Relaxed structures from a DFT study of Sn on La's site in La2O3 (P-3m1)

They can include metastable forms, forms that only their symmetry keeps from distorting, and reference structures, such as a clean host or a free molecule. Many lattices were held, and may come from another functional. Learned potentials proposed many of the starting structures, and made any amorphous part.

A supercell with the defect (47 La, 72 O and 1 Sn atoms, charge +1), relaxed in r2SCAN:
120
Lattice="0 13.6321 0 11.8057 -6.816 0 0 -6.816 -12.254" pbc="T T T"
O 7.921 -6.858 -12.182
O 9.844 -3.449 -12.22
O 7.82 -0.041 -12.183
O 0.045 0.082 -12.218
O 3.892 0.078 -12.217
O 5.899 3.365 -12.218
La 9.889 -7.952 -10.787
La 7.861 -4.643 -10.765
La 5.855 -1.136 -10.787
La 7.882 2.174 -10.767
La 6.015 -8.028 -10.744
La 0.038 -4.544 -10.71
La 3.898 -4.544 -10.712
La 11.759 -4.493 -10.741
La 9.729 -1.214 -10.742
La 1.969 -0.956 -10.709
La 3.986 2.324 -10.74
La 1.969 5.776 -10.735
O 7.933 -9.176 -10.165
O 7.809 -2.361 -10.165
O 5.857 -5.75 -10.141
O 9.852 -5.692 -10.085
O 0.087 -2.246 -10.13
O 3.848 -2.247 -10.129
O 11.789 -2.204 -10.141
O 5.89 1.124 -10.085
O 9.884 1.065 -10.14
O 1.969 1.274 -10.098
O 3.954 4.614 -10.143
O 1.968 -5.617 -9.934
O 9.815 -7.996 -8.4
O 5.925 -1.179 -8.4
O 5.978 -7.991 -8.329
O 7.833 -4.602 -8.324
O 9.764 -1.177 -8.328
O 7.908 2.214 -8.325
O 1.968 5.751 -8.331
O 11.765 -11.341 -8.23
O 3.976 -4.526 -8.23
O 11.785 -4.507 -8.236
O 1.967 -1.008 -8.242
O 3.96 2.309 -8.236
La 0.023 4.612 -7.657
La 3.916 4.613 -7.657
La 11.793 -9.042 -7.648
La 5.895 -5.728 -7.643
La 9.819 -5.742 -7.64
La 7.831 -2.339 -7.648
La 3.945 -2.226 -7.648
La 5.925 1.074 -7.639
La 9.844 1.085 -7.644
La 1.97 1.246 -7.589
La 7.907 4.478 -7.649
La 1.968 8.002 -7.585
O 11.488 -6.963 -6.184
O 4.252 -0.147 -6.186
O 1.971 3.727 -6.232
O 7.904 -6.856 -6.079
O 5.946 -3.367 -6.07
O 9.767 -3.422 -6.056
O 1.967 -3.339 -6.12
O 7.839 -0.04 -6.082
O 11.757 -0.045 -6.13
O 5.974 3.397 -6.058
O 9.795 3.449 -6.069
O 3.982 6.772 -6.13
O 1.967 1.149 -5.033
La 11.78 -4.548 -4.714
La 1.968 -1.127 -4.703
La 3.96 2.27 -4.714
La 9.828 -7.951 -4.594
La 3.952 -4.521 -4.605
La 7.883 -4.536 -4.577
La 9.825 -1.152 -4.588
La 5.914 -1.134 -4.595
La 7.859 2.28 -4.576
La 11.787 2.295 -4.606
La 1.969 5.661 -4.619
La 5.919 5.665 -4.588
O 1.967 7.959 -3.984
O 9.872 -5.65 -3.885
O 3.894 -2.251 -3.912
O 7.871 -2.276 -3.856
O 11.797 -2.321 -3.927
O 9.839 1.134 -3.931
O 5.869 1.165 -3.886
O 3.946 4.495 -3.926
O 7.87 4.539 -3.855
O 5.901 7.95 -3.932
O 0.042 11.381 -3.911
O 1.967 -0.705 -2.298
O 0.368 2.067 -2.32
O 3.566 2.066 -2.319
O 0.008 9.131 -2.174
O 3.928 9.131 -2.173
O 7.909 -4.572 -2.098
O 9.886 -1.16 -2.114
O 7.831 2.244 -2.098
O 1.969 5.654 -2.11
O 5.858 5.657 -2.115
O 5.872 -1.119 -2.031
O 9.87 5.697 -2.031
La 9.951 -5.649 -1.527
La 7.884 -2.281 -1.474
La 3.856 -2.213 -1.538
La 9.854 1.142 -1.501
La 5.789 1.167 -1.528
La 0.037 4.441 -1.549
La 3.903 4.442 -1.549
La 7.86 4.535 -1.474
La 1.968 7.966 -1.519
La 5.886 7.957 -1.502
La 0.078 11.417 -1.537
Sn 1.966 1.151 -1.297
O 1.968 10.407 -0.154
O 10.036 -3.5 -0.12
O 0.374 0.246 -0.104
O 3.561 0.245 -0.104
O 1.968 3 -0.129
O 5.706 3.317 -0.121
